Relaxed point defects in BaCaZnP2 (Cmc21)

Each is one defect in a periodic cell, named by the atoms that it adds and removes. Nearby atoms may have rearranged, and its site needn't be the most stable one. Unless it was free, the lattice is the bulk crystal's, which may come from another functional.

One P vacancy (Ba10Ca10P19Zn10, charge +3), loosely relaxed in r2SCAN+rVV10:
49
Lattice="-8.4092 0 6.9314 -2.1023 -8.4123 -6.9314 2.1023 -8.4123 6.9314" pbc="T T T"
Ca -2.107 -8.016 -4.843
P -4.23 -9.341 -3.419
P -2.119 -5.799 -3.077
Zn -4.227 -6.94 -2.5
Ca -6.317 -8.867 -1.378
Ca -2.163 -8.827 -1.425
P -4.221 -7.497 0.049
Ba -2.075 -5.016 0.022
Ba -4.205 -13.369 0.089
P -0.007 -7.556 0.1
P -8.379 -7.486 0.098
Ba 0.045 -13.403 0.166
P 0.002 -2.589 0.321
P -6.299 -11.03 0.433
P -2.066 -10.991 0.507
Zn 0.011 -9.917 0.506
Zn -8.4 -9.886 0.991
Zn -4.23 -9.896 0.979
Zn -2.107 -1.517 0.96
Ca -2.165 -8.017 1.976
Ca -6.288 -8.008 2.074
Ba -4.182 -3.441 3.449
Ba 0.004 -3.382 3.424
Ba -6.369 -11.834 3.544
P -8.402 -9.321 3.547
P -4.124 -9.329 3.537
Ba -2.168 -11.901 3.612
Ba -8.364 -3.492 3.586
P -4.228 -14.208 3.836
P -2.054 -5.883 3.861
P -6.31 -5.822 3.87
Zn -8.417 -6.954 4.392
Zn -4.199 -6.901 4.442
Zn -6.274 -15.333 4.464
Zn 0.009 -6.628 4.741
Ca -6.246 -8.791 5.509
Ca -2.202 -8.729 5.613
Ba -4.198 -13.42 6.953
P -4.218 -7.463 7.024
P -0.009 -7.544 6.958
Ba -6.311 -4.982 6.964
P -2.088 -11.013 7.256
P -6.3 -10.989 7.387
Zn -4.188 -9.894 7.914
Ca -6.263 -8.001 8.936
Ca -2.121 -8.011 9.024
P -4.278 -9.345 10.462
P -6.343 -5.896 10.819
Ca -6.195 -8.726 12.543

One P vacancy (Ba10Ca10P19Zn10, charge +1), loosely relaxed in r2SCAN+rVV10:
49
Lattice="-8.4092 0 6.9314 -2.1023 -8.4123 -6.9314 2.1023 -8.4123 6.9314" pbc="T T T"
Ca -2.11 -7.995 -4.84
P -4.22 -9.314 -3.398
P -2.114 -5.796 -3.052
Zn -4.22 -6.914 -2.468
Ca -6.311 -8.831 -1.375
Ca -2.138 -8.815 -1.405
Ba -4.179 -13.397 0.013
P -8.407 -7.495 0.077
P -4.204 -7.499 0.087
P -0.001 -7.543 0.076
Ba -2.08 -5.025 0.067
P -6.288 -11.026 0.405
P -2.074 -11.009 0.433
P -0.002 -2.604 0.355
Zn 0.01 -9.919 0.676
Zn -8.41 -9.892 0.984
Zn -4.202 -9.889 0.992
Zn -2.111 -1.471 0.977
Ca -6.298 -8.006 2.084
Ca -2.064 -8.039 2.077
Ba -6.339 -11.821 3.511
Ba -2.113 -11.839 3.541
P -8.402 -9.321 3.541
P -4.149 -9.336 3.539
Ba -8.43 -3.433 3.549
Ba -4.198 -3.409 3.476
Ba -0.008 -3.398 3.48
P -2.08 -5.807 3.847
P -4.219 -14.18 3.87
P -6.322 -5.797 3.862
Zn -8.412 -6.944 4.434
Zn -4.187 -6.899 4.429
Zn -6.311 -15.319 4.454
Zn 0 -6.979 4.464
Ca -6.257 -8.812 5.528
Ca -2.129 -8.777 5.586
Ba -8.392 -13.421 6.974
Ba -4.208 -13.421 6.967
P -4.214 -7.481 7.022
P -0.01 -7.499 7.011
Ba -6.299 -4.999 6.978
P -2.084 -11.028 7.286
P -6.296 -11.011 7.358
Zn -4.189 -9.885 7.927
Ca -6.343 -8.027 9.015
Ca -2.11 -7.968 9.035
P -4.247 -9.316 10.469
P -6.335 -5.829 10.799
Ca -6.286 -8.767 12.511

One P vacancy (Ba10Ca10P19Zn10, charge -1), relaxed in r2SCAN+rVV10:
49
Lattice="-8.4092 0 6.9314 -2.1023 -8.4123 -6.9314 2.1023 -8.4123 6.9314" pbc="T T T"
Ca -2.078 -7.803 -4.695
P -4.172 -9.297 -3.397
Zn -4.17 -6.749 -2.492
Ca -6.301 -8.791 -1.386
Ca -2.087 -8.817 -1.378
Ba -2.099 -5.089 -0.169
Ba -4.211 -13.424 0.032
Ba -6.259 -5.024 0.007
P 0.003 -7.552 0.108
P -8.437 -7.486 0.097
P -4.197 -7.549 0.11
P -2.09 -11.051 0.402
P -6.321 -11.027 0.364
P -0.001 -2.656 0.364
Zn -8.451 -9.888 1.025
Zn -4.222 -9.913 0.998
Zn 0.001 -9.936 1.021
Zn -2.053 -1.476 1.037
Ca -6.307 -8 2.105
Ca -2.1 -8.011 2.1
Ba -6.362 -11.814 3.437
Ba -0.032 -3.392 3.431
Ba -2.184 -11.802 3.49
P -8.416 -9.339 3.526
Ba -8.386 -3.443 3.49
Ba -4.195 -3.397 3.489
P -4.201 -9.37 3.557
P 0.003 -9.383 3.578
P -4.305 -14.231 3.858
P -6.212 -5.808 3.858
P -2.082 -5.825 3.88
Zn -6.356 -15.338 4.417
Zn -4.168 -6.904 4.472
Zn -0.002 -6.912 4.473
Zn -8.444 -6.732 4.463
Ca -6.323 -8.84 5.542
Ca -2.085 -8.824 5.575
Ba -8.398 -13.401 6.79
Ba -6.311 -5.041 6.933
P -4.21 -7.533 7.018
P 0.025 -7.47 7.044
P -6.293 -11.06 7.338
P -2.054 -11.037 7.316
Zn -4.182 -9.933 7.918
Ca -6.31 -8.048 9.019
Ca -2.1 -8 9.034
P -4.202 -9.365 10.481
P -6.354 -5.826 10.739
Ca -6.307 -8.843 12.512

One P vacancy (Ba10Ca10P19Zn10, charge +2, atomic moments summing to 0.2 μB), relaxed in r2SCAN+rVV10:
49
Lattice="-8.4092 0 6.9314 -2.1023 -8.4123 -6.9314 2.1023 -8.4123 6.9314" pbc="T T T"
Ca -2.108 -8.01 -4.845
P -4.225 -9.327 -3.411
P -2.119 -5.798 -3.07
Zn -4.226 -6.925 -2.484
Ca -6.311 -8.854 -1.376
Ca -2.155 -8.816 -1.414
Ba -6.296 -5.017 0.034
Ba -2.09 -5.034 0.05
Ba -4.208 -13.384 0.07
P -0.002 -7.552 0.081
P -8.392 -7.495 0.085
P -4.212 -7.501 0.073
P -0.002 -2.6 0.342
P -6.295 -11.029 0.422
P -2.071 -11.008 0.459
Zn 0.012 -9.927 0.557
Zn -8.405 -9.889 0.984
Zn -4.216 -9.891 0.988
Zn -2.115 -1.503 0.968
Ca -2.098 -8.036 2.029
Ca -6.293 -8.008 2.08
Ba -6.347 -11.818 3.523
P -8.405 -9.318 3.543
P -4.135 -9.332 3.537
Ba -4.201 -3.417 3.458
Ba -0.001 -3.383 3.451
Ba -2.161 -11.872 3.568
Ba -8.374 -3.47 3.554
P -4.223 -14.192 3.851
P -6.316 -5.807 3.865
P -2.066 -5.843 3.859
Zn -8.416 -6.947 4.401
Zn -4.193 -6.9 4.437
Zn -6.287 -15.335 4.466
Zn 0.009 -6.728 4.666
Ca -6.247 -8.798 5.515
Ca -2.161 -8.75 5.6
Ba -8.374 -13.42 7.036
P -4.219 -7.473 7.026
P -0.011 -7.517 6.994
Ba -6.293 -4.995 6.973
P -2.088 -11.023 7.267
P -6.292 -11.006 7.363
Zn -4.189 -9.884 7.916
Ca -6.316 -8.022 8.976
Ca -2.12 -7.99 9.03
P -4.262 -9.33 10.464
P -6.334 -5.863 10.807
Ca -6.249 -8.748 12.527

One Ba vacancy (Ba9Ca10P20Zn10, charge -2), loosely relaxed in r2SCAN+rVV10:
49
Lattice="-8.4092 0 6.9314 -2.1023 -8.4123 -6.9314 2.1023 -8.4123 6.9314" pbc="T T T"
Ca -2.102 -7.715 -4.94
P -4.181 -9.291 -3.408
Ba -2.043 -11.803 -3.285
P -2.133 -5.772 -2.921
Zn -4.244 -6.898 -2.438
Ca -6.304 -8.867 -1.364
Ca -2.118 -8.747 -1.398
Ba -4.022 -13.448 0.028
P -8.387 -7.555 0.046
P -4.24 -7.469 0.083
P 0.005 -7.48 0.079
Ba -2.099 -4.984 0.102
P -2.097 -10.979 0.313
P -6.273 -11.071 0.442
P 0.022 -2.649 0.44
Zn -0.005 -9.94 0.922
Zn -8.427 -9.883 1.004
Zn -4.191 -9.913 0.97
Zn -2.071 -1.462 0.996
Ca -6.306 -7.999 2.083
Ca -2.098 -8.037 2.065
Ba -2.085 -11.879 3.337
P -0.005 -9.372 3.522
P -8.433 -9.258 3.525
P -4.2 -9.341 3.531
Ba -4.201 -3.41 3.513
Ba -6.4 -11.833 3.653
P -4.236 -14.201 3.817
P -2.094 -5.8 3.835
P -6.309 -5.786 3.868
Zn -6.332 -15.36 4.443
Zn -8.408 -6.888 4.504
Zn -4.169 -6.931 4.464
Zn 0.034 -6.938 4.456
Ca -2.094 -8.892 5.548
Ca -6.302 -8.79 5.54
Ba -4.362 -13.424 6.912
P -0.021 -7.566 6.974
P -4.183 -7.493 6.993
Ba -6.282 -5.001 7.001
P -6.314 -11.001 7.244
P -2.116 -11.061 7.352
Zn -4.234 -9.924 7.894
Ca -6.317 -8.051 9.007
Ca -2.109 -8.03 9.006
Ba -6.386 -11.877 10.276
P -4.203 -9.372 10.459
P -6.319 -5.843 10.747
Ca -6.299 -8.843 12.498

One Ca vacancy (Ba10Ca9P20Zn10, charge -2), loosely relaxed in r2SCAN+rVV10:
49
Lattice="-8.4092 0 6.9314 -2.1023 -8.4123 -6.9314 2.1023 -8.4123 6.9314" pbc="T T T"
Ba -2.08 -11.763 -3.425
P -4.215 -9.331 -3.395
P -2.114 -5.734 -3.083
Zn -4.164 -6.935 -2.657
Ca -2.079 -8.769 -1.48
Ca -6.264 -8.867 -1.384
Ba -4.178 -13.411 0.008
P -8.322 -7.517 0.034
Ba -2.075 -4.997 0.018
P -4.177 -7.517 0.055
P 0.002 -7.496 0.08
P -2.057 -11.041 0.347
Ba 0.017 -13.703 0.401
P -6.302 -11.037 0.43
P 0.023 -2.658 0.367
Zn -4.18 -9.935 0.95
Zn 0.012 -9.919 0.97
Zn -8.561 -9.772 1.103
Zn -1.928 -1.355 1.1
Ca -6.281 -8.031 2.052
Ca -2.09 -8.01 2.069
Ba -6.359 -11.82 3.548
Ba -2.115 -11.796 3.485
P -8.368 -9.307 3.537
P -4.192 -9.323 3.537
P 0.009 -9.326 3.543
Ba -8.428 -3.37 3.525
Ba -4.202 -3.387 3.463
P -4.211 -14.192 3.788
P -6.316 -5.775 3.796
P -2.114 -5.778 3.828
Zn -8.442 -6.92 4.254
Zn -4.205 -6.919 4.427
Zn -6.275 -15.347 4.488
Zn -0.02 -6.932 4.502
Ca -6.335 -8.816 5.549
Ca -2.118 -8.864 5.559
Ba -4.192 -13.446 6.907
Ba -6.307 -4.99 6.918
P -4.232 -7.497 6.996
P -0.087 -7.513 6.974
P -6.313 -11.077 7.298
P -2.087 -11.02 7.343
Zn -4.236 -9.938 7.92
Ca -6.324 -7.954 9.048
Ca -2.117 -8.035 8.999
P -4.224 -9.325 10.468
P -6.324 -5.797 10.89
Ca -6.304 -8.79 12.574

One interstitial P atom (Ba10Ca10P21Zn10, charge +1), loosely relaxed in r2SCAN+rVV10:
51
Lattice="-8.4092 0 6.9314 -2.1023 -8.4123 -6.9314 2.1023 -8.4123 6.9314" pbc="T T T"
Ca -2.117 -8.008 -4.873
P -4.198 -9.32 -3.398
P -2.117 -5.773 -3.149
Zn -4.195 -6.91 -2.505
Ca -6.268 -8.818 -1.378
Ca -2.131 -8.83 -1.401
Ba -2.131 -4.873 -0.117
Ba -4.182 -13.39 0.029
Ba 0.013 -13.404 0.068
P -8.387 -7.473 0.082
P -4.171 -7.476 0.068
P -0.046 -7.468 0.111
P -6.284 -11 0.419
P -2.089 -10.999 0.409
P 0.027 -2.521 0.352
Zn -8.399 -9.846 0.944
Zn -4.214 -9.902 0.981
Zn -2.103 -1.452 0.97
Zn 0.002 -9.974 1.122
P -0.043 -6.234 1.87
Ca -2.169 -8.112 2.139
Ca -6.284 -7.998 2.073
Ba -0.004 -3.389 3.424
Ba -6.333 -11.824 3.522
Ba -2.152 -11.832 3.519
Ba -8.396 -3.396 3.524
Ba -4.191 -3.397 3.486
P -0.006 -9.407 3.594
P -8.413 -9.27 3.573
P -4.243 -9.341 3.574
P -4.204 -14.191 3.85
P -6.319 -5.791 3.833
P -2.136 -5.843 3.875
Zn -8.429 -6.88 4.285
Zn -6.248 -15.337 4.479
Zn -4.251 -6.952 4.462
Zn -0.001 -6.975 4.483
Ca -6.312 -8.817 5.556
Ca -2.118 -8.823 5.566
Ba -4.196 -13.395 6.948
Ba -6.254 -4.888 6.871
P -4.235 -7.461 7.007
P -0.022 -7.488 7.006
P -6.295 -11 7.346
P -2.103 -10.995 7.335
Zn -4.192 -9.884 7.923
Ca -2.101 -7.981 9.017
Ca -6.277 -8.061 9.084
P -4.168 -9.32 10.493
P -6.275 -5.833 10.871
Ca -6.293 -8.765 12.483

One interstitial P atom (Ba10Ca10P21Zn10, charge +3), loosely relaxed in r2SCAN+rVV10:
51
Lattice="-8.4092 0 6.9314 -2.1023 -8.4123 -6.9314 2.1023 -8.4123 6.9314" pbc="T T T"
Ca -2.14 -7.967 -4.929
Ba -2.169 -11.611 -3.379
P -4.21 -9.246 -3.424
P -2.124 -5.769 -3.104
Zn -4.242 -6.886 -2.531
Ca -6.228 -8.85 -1.377
Ca -2.071 -8.632 -1.404
P -8.415 -7.437 0.005
Ba -2.086 -4.878 -0.011
Ba -4.171 -13.367 0.053
P -4.176 -7.442 0.052
P -2.06 -10.913 0.341
P -6.272 -10.969 0.441
P 0.039 -2.526 0.414
P 0.053 -7.354 0.518
Zn -4.191 -9.879 0.947
Zn -8.401 -9.832 0.921
Zn -2.106 -1.459 0.969
Zn -0.017 -9.994 1.194
Ca -6.248 -7.991 2.02
Ca -2.223 -8.082 2.145
P 0.156 -5.977 2.158
Ba -6.371 -11.776 3.519
Ba -2.148 -11.836 3.48
Ba -8.416 -3.414 3.524
Ba -4.185 -3.394 3.456
P -4.261 -9.354 3.567
P -0.018 -9.403 3.623
P -8.407 -9.197 3.551
P -4.265 -14.162 3.789
P -6.301 -5.787 3.823
P -2.14 -5.821 3.866
Zn -8.407 -6.823 3.951
Zn -6.172 -15.465 4.44
Zn -0.126 -7.085 4.531
Zn -4.234 -6.965 4.459
Ca -6.348 -8.737 5.548
Ca -2.171 -8.89 5.572
Ba -6.188 -4.846 6.814
Ba -8.405 -13.374 6.864
Ba -4.208 -13.38 6.913
P -4.223 -7.467 6.987
P -0.015 -7.459 6.962
P -6.334 -10.962 7.334
P -2.087 -11.02 7.329
Zn -4.17 -9.942 7.878
Ca -6.179 -8.225 9.03
Ca -2.123 -7.979 8.979
P -4.138 -9.361 10.503
P -6.516 -5.891 10.539
Ca -6.293 -8.841 12.469

One interstitial P atom (Ba10Ca10P21Zn10, charge -1), loosely relaxed in r2SCAN+rVV10:
51
Lattice="-8.4092 0 6.9314 -2.1023 -8.4123 -6.9314 2.1023 -8.4123 6.9314" pbc="T T T"
Ca -2.114 -8.081 -4.869
P -4.209 -9.369 -3.399
P -2.12 -5.792 -3.223
Zn -4.17 -6.93 -2.507
Ca -2.161 -8.959 -1.394
Ca -6.268 -8.842 -1.36
Ba -2.124 -4.925 -0.195
Ba -4.195 -13.398 0.123
P -8.366 -7.512 0.119
P -4.175 -7.488 0.06
Ba -6.293 -5.023 0.084
Ba 0.003 -13.423 0.189
P 0.016 -2.509 0.275
P -2.093 -11.055 0.47
P -6.255 -10.992 0.46
Zn -8.398 -9.885 0.948
Zn -2.124 -1.466 0.935
Zn -4.152 -9.875 1.069
Zn -0.009 -9.926 1.082
P 0.032 -6.191 1.524
Ca -6.297 -8.045 2.088
Ca -2.109 -7.845 2.12
Ba -0.021 -3.544 3.302
P -0.011 -9.317 3.55
Ba -4.204 -3.425 3.471
Ba -8.418 -3.332 3.542
Ba -6.347 -11.84 3.568
Ba -2.115 -11.762 3.585
P -8.421 -9.349 3.562
P -4.197 -9.3 3.565
P -6.355 -5.791 3.754
P -4.183 -14.197 3.881
P -2.228 -5.766 4.088
Zn -8.442 -6.937 4.314
Zn -0.023 -6.886 4.358
Zn -4.279 -6.895 4.515
Zn -6.236 -15.308 4.562
Ca -6.273 -8.878 5.56
Ca -2.112 -8.74 5.567
P -8.435 -7.62 6.834
Ba -6.227 -4.894 6.765
P -4.256 -7.498 7.046
P -0.026 -7.5 7.048
P -6.291 -11.048 7.348
P -2.119 -10.995 7.315
Zn -4.234 -9.88 7.967
Ca -2.106 -8.007 9.041
Ca -6.293 -7.881 9.081
P -4.182 -9.316 10.509
P -6.229 -5.784 11.043
Ca -6.318 -8.689 12.469

One interstitial P atom (Ba10Ca10P21Zn10, charge -3), loosely relaxed in r2SCAN+rVV10:
51
Lattice="-8.4092 0 6.9314 -2.1023 -8.4123 -6.9314 2.1023 -8.4123 6.9314" pbc="T T T"
Ca -2.145 -7.935 -4.845
P -4.212 -9.317 -3.374
Ba -2.061 -11.779 -3.317
P -2.134 -5.783 -3.015
Zn -4.233 -6.871 -2.413
Ca -6.326 -8.862 -1.403
Ca -2.12 -8.757 -1.371
Ba -4.212 -13.31 0.029
Ba -0.011 -13.316 0.001
P -8.497 -7.583 0.048
P -4.273 -7.489 0.082
Ba -2.138 -5.063 0.27
P -6.249 -10.979 0.464
P -2.099 -10.944 0.453
Zn -4.198 -9.864 1.032
Zn -0.021 -9.811 1.005
Zn -8.33 -9.892 1.072
Zn -1.802 -2.021 1.467
Ca -6.324 -7.977 2.087
Ca -2.116 -7.949 2.072
Ba -4.241 -3.361 3.267
P -0.005 -9.153 3.445
Ba -6.298 -11.758 3.53
P -4.222 -9.234 3.537
P -8.4 -9.257 3.566
Ba -8.5 -3.326 3.636
Ba -2.118 -11.751 3.711
P -6.372 -5.735 3.804
P -4.249 -14.216 3.865
P -2.165 -5.742 3.862
Zn -4.256 -6.841 4.404
Zn -6.35 -15.361 4.456
Zn -8.424 -6.861 4.49
Zn 0.03 -6.775 4.483
Ca -2.114 -8.582 5.522
Ca -6.311 -8.791 5.567
P -0.683 -10.706 6.323
Ba -6.243 -4.971 6.909
Ba -4.469 -13.552 7.013
P -2.655 -11.285 6.991
P -8.386 -7.447 6.974
P -4.22 -7.435 7.036
P 0.002 -7.158 6.978
P -6.367 -10.957 7.395
P -8.14 -2.662 7.434
Zn -4.296 -9.81 7.914
Ca -2.036 -7.956 8.981
Ca -6.317 -7.909 9.028
P -4.219 -9.284 10.448
P -6.273 -5.725 10.758
Ca -6.504 -8.888 12.62

One interstitial P atom (Ba10Ca10P21Zn10, charge +2, atomic moments summing to 0.5 μB), loosely relaxed in r2SCAN+rVV10:
51
Lattice="-8.4092 0 6.9314 -2.1023 -8.4123 -6.9314 2.1023 -8.4123 6.9314" pbc="T T T"
Ca -2.142 -7.962 -4.909
Ba -2.189 -11.681 -3.428
P -4.208 -9.258 -3.412
P -2.128 -5.766 -3.099
Zn -4.226 -6.89 -2.506
Ca -6.235 -8.832 -1.37
Ca -2.076 -8.686 -1.388
P -8.424 -7.431 0.007
Ba -2.075 -4.894 -0.009
Ba -4.197 -13.373 0.08
P -4.168 -7.443 0.065
P -2.075 -10.953 0.346
P -6.273 -10.953 0.446
P 0.095 -7.419 0.36
P 0.037 -2.52 0.387
Zn -8.407 -9.829 0.939
Zn -4.173 -9.863 0.981
Zn -2.1 -1.441 0.955
Zn -0.035 -9.973 1.156
Ca -6.257 -7.994 2.034
P 0.214 -6.063 2.048
Ca -2.172 -7.984 2.164
Ba -6.365 -11.777 3.511
Ba -2.135 -11.821 3.48
Ba -8.429 -3.4 3.52
Ba -4.199 -3.403 3.468
P -0.032 -9.389 3.605
P -4.237 -9.331 3.558
P -8.415 -9.221 3.555
P -4.25 -14.167 3.808
P -6.322 -5.778 3.798
Zn -8.41 -6.834 4.041
P -2.215 -5.787 3.964
Zn -6.201 -15.443 4.419
Zn -0.131 -7.015 4.503
Zn -4.259 -6.932 4.49
Ca -6.329 -8.772 5.547
Ca -2.16 -8.846 5.571
Ba -8.426 -13.369 6.839
Ba -6.186 -4.858 6.807
Ba -4.187 -13.384 6.928
P -4.237 -7.491 7.013
P -0.014 -7.454 6.975
P -6.326 -10.99 7.335
P -2.076 -11.014 7.323
Zn -4.167 -9.939 7.874
Ca -6.192 -8.249 9.032
Ca -2.116 -7.981 8.991
P -4.136 -9.364 10.511
P -6.47 -5.889 10.545
Ca -6.313 -8.817 12.462

One interstitial Ba atom (Ba11Ca10P20Zn10, charge +2), relaxed in r2SCAN+rVV10:
51
Lattice="-8.4092 0 6.9314 -2.1023 -8.4123 -6.9314 2.1023 -8.4123 6.9314" pbc="T T T"
Ca -2.095 -8.096 -4.888
P -4.217 -9.303 -3.387
P -2.138 -5.808 -3.261
Ba -2.099 -11.482 -2.725
Zn -4.268 -6.901 -2.602
Ca -6.282 -8.875 -1.384
Ca -2.114 -8.573 -1.381
Ba -2.296 -4.877 -0.375
P -8.399 -7.562 0.064
P -4.223 -7.432 0.054
Ba -4.183 -13.465 0.202
Ba 0.025 -13.48 0.182
P -6.249 -11.033 0.417
P -2.082 -10.914 0.39
P 0.018 -2.675 0.493
Zn -4.221 -9.878 0.949
Zn -8.375 -9.948 1.025
Zn 0.018 -9.846 0.975
Zn -2.124 -1.549 1.025
Ca -6.299 -8.023 2.03
Ba -0.005 -5.387 2.001
Ca -2.208 -8.044 2.089
Ba -2.178 -11.765 3.439
Ba -4.142 -3.434 3.376
Ba -6.378 -11.844 3.506
P -8.395 -9.284 3.531
P -4.234 -9.331 3.532
P 0.002 -9.285 3.519
P -6.295 -5.774 3.673
P -4.251 -14.197 3.796
P -2.131 -5.847 4.027
Zn -8.363 -6.887 4.286
Zn -4.244 -6.964 4.438
Zn -6.265 -15.399 4.52
Zn 0.025 -7.01 4.723
Ca -6.308 -8.849 5.519
Ca -2.132 -8.834 5.546
Ba -6.076 -4.911 6.575
Ba -4.257 -13.431 6.937
P -8.365 -7.454 6.881
P -4.232 -7.5 6.982
P -0.004 -7.569 7.066
P -6.331 -11.015 7.294
P -2.137 -11.021 7.29
Zn -4.219 -9.931 7.877
Ca -6.192 -8.058 9.035
Ca -2.147 -8.045 9.013
Ba -6.315 -11.798 10.337
P -4.179 -9.39 10.489
P -6.294 -5.869 10.962
Ca -6.281 -8.92 12.514

One interstitial Ca atom (Ba10Ca11P20Zn10, charge +2), loosely relaxed in r2SCAN+rVV10:
51
Lattice="-8.4092 0 6.9314 -2.1023 -8.4123 -6.9314 2.1023 -8.4123 6.9314" pbc="T T T"
Ca -2.107 -8.106 -4.866
P -4.218 -9.338 -3.368
P -2.141 -5.846 -3.218
Ba -2.105 -11.564 -2.848
Zn -4.28 -6.949 -2.559
Ca -6.304 -8.926 -1.381
Ca -2.085 -8.627 -1.363
Ba -2.27 -4.955 -0.298
P -4.231 -7.498 0.048
Ba -4.153 -13.513 0.124
Ba 0.021 -13.537 0.102
P -8.438 -7.63 0.053
P 0.028 -7.419 0.089
P -6.251 -11.085 0.426
P -2.071 -10.976 0.359
P 0.019 -2.861 0.65
Zn -4.211 -9.932 0.945
Zn 0.022 -9.926 0.994
Zn -8.389 -10.024 1.071
Zn -2.115 -1.62 1.074
Ca -6.298 -8.066 2.033
Ca -2.177 -8.117 2.075
Ca 0.004 -5.517 2.083
Ba -2.167 -11.858 3.431
Ba -4.127 -3.483 3.395
Ba -6.365 -11.871 3.533
P -4.221 -9.375 3.529
P 0.023 -9.399 3.533
P -8.396 -9.301 3.56
P -6.276 -5.825 3.715
P -4.272 -14.255 3.796
P -2.053 -5.881 3.896
Zn -8.37 -6.895 4.297
Zn -4.194 -7.008 4.408
Zn -6.317 -15.463 4.48
Zn 0.053 -7.102 4.629
Ca -2.109 -8.924 5.539
Ca -6.317 -8.838 5.527
Ba -6.103 -4.986 6.652
Ba -4.253 -13.484 6.911
P -4.192 -7.552 6.964
P 0.02 -7.643 7.023
P -6.329 -11.057 7.257
P -2.125 -11.086 7.307
Zn -4.209 -9.986 7.859
Ca -6.207 -8.12 9.018
Ca -2.136 -8.095 9.01
Ba -6.324 -11.898 10.277
P -4.195 -9.445 10.481
P -6.347 -5.884 10.824
Ca -6.287 -9.098 12.554

One interstitial Zn atom (Ba10Ca10P20Zn11, charge +2), loosely relaxed in r2SCAN+rVV10:
51
Lattice="-8.4092 0 6.9314 -2.1023 -8.4123 -6.9314 2.1023 -8.4123 6.9314" pbc="T T T"
Ca -2.122 -7.973 -4.887
P -4.21 -9.247 -3.39
Ba -2.124 -11.589 -3.241
P -2.128 -5.742 -3.147
Zn -4.243 -6.877 -2.535
Ca -6.289 -8.815 -1.393
Ca -2.062 -8.628 -1.377
Ba -2.137 -4.916 -0.077
Ba -4.18 -13.388 0.027
P -8.43 -7.47 0.016
P -4.219 -7.442 0.037
P -2.077 -10.941 0.336
P -0.001 -7.391 0.285
P -6.295 -11.002 0.387
P 0.018 -2.63 0.502
Zn -4.231 -9.899 0.909
Zn -8.407 -9.874 0.979
Zn -2.109 -1.49 1.029
Zn -0.002 -9.884 1.064
Ca -6.275 -7.969 2.021
Ca -2.237 -8.122 2.067
Zn -0.006 -6.216 2.33
Ba -6.365 -11.778 3.503
Ba -2.148 -11.796 3.451
P -4.255 -9.325 3.547
P -8.394 -9.196 3.538
Ba -8.41 -3.385 3.452
Ba -4.167 -3.384 3.467
P 0.01 -9.331 3.569
P -4.261 -14.155 3.79
P -1.976 -5.796 3.765
P -6.28 -5.749 3.789
Zn -8.395 -6.799 4.102
Zn -6.279 -15.383 4.411
Zn -4.205 -6.961 4.388
Zn 0.019 -7.02 4.699
Ca -2.118 -8.883 5.546
Ca -6.355 -8.724 5.55
Ba -6.237 -4.931 6.847
Ba -8.386 -13.393 6.928
Ba -4.223 -13.383 6.906
P -4.178 -7.457 6.937
P -0.002 -7.503 7.03
P -6.318 -10.96 7.293
P -2.094 -11.021 7.328
Zn -4.176 -9.921 7.858
Ca -6.173 -8.113 8.997
Ca -2.122 -7.977 8.994
P -4.163 -9.335 10.471
P -6.454 -5.793 10.685
Ca -6.278 -8.919 12.51

One interstitial Zn atom (Ba10Ca10P20Zn11, charge +1, atomic moments summing to 0.5 μB), loosely relaxed in r2SCAN+rVV10:
51
Lattice="-8.4092 0 6.9314 -2.1023 -8.4123 -6.9314 2.1023 -8.4123 6.9314" pbc="T T T"
Ca -2.122 -7.967 -4.893
P -4.214 -9.251 -3.403
Ba -2.111 -11.626 -3.326
P -2.121 -5.758 -3.124
Zn -4.232 -6.884 -2.523
Ca -6.294 -8.804 -1.39
Ca -2.063 -8.679 -1.382
Ba -4.182 -13.405 -0.019
P -4.209 -7.455 0.043
P -8.417 -7.447 0.046
Ba -2.089 -4.922 -0.032
P -2.087 -10.974 0.348
P -0.003 -7.464 0.259
P -6.295 -11.002 0.391
P 0.024 -2.552 0.436
Zn -4.224 -9.902 0.915
Zn -8.405 -9.849 0.969
Zn -2.103 -1.467 1.005
Zn -0.007 -9.902 1.054
Ca -6.266 -7.971 2.04
Ca -2.211 -8.109 2.083
Zn -0.003 -6.035 2.215
Ba -2.126 -11.825 3.444
Ba -6.375 -11.789 3.509
P -8.393 -9.211 3.533
Ba -8.422 -3.394 3.478
Ba -4.167 -3.396 3.482
P -0.002 -9.36 3.577
P -4.244 -9.339 3.554
P -4.247 -14.16 3.805
P -6.286 -5.758 3.819
P -2.029 -5.805 3.766
Zn -8.392 -6.826 4.154
Zn -6.29 -15.35 4.426
Zn -4.202 -6.953 4.431
Zn -0.001 -7.007 4.609
Ca -2.122 -8.87 5.556
Ca -6.353 -8.751 5.56
Ba -8.4 -13.391 6.891
Ba -4.2 -13.389 6.918
Ba -6.293 -4.926 6.921
P -4.2 -7.475 6.967
P -0.009 -7.473 6.996
P -6.307 -10.989 7.304
P -2.088 -11.018 7.344
Zn -4.183 -9.921 7.878
Ca -6.211 -8.118 9.017
Ca -2.122 -7.966 8.989
P -4.163 -9.334 10.476
P -6.411 -5.806 10.687
Ca -6.279 -8.853 12.488
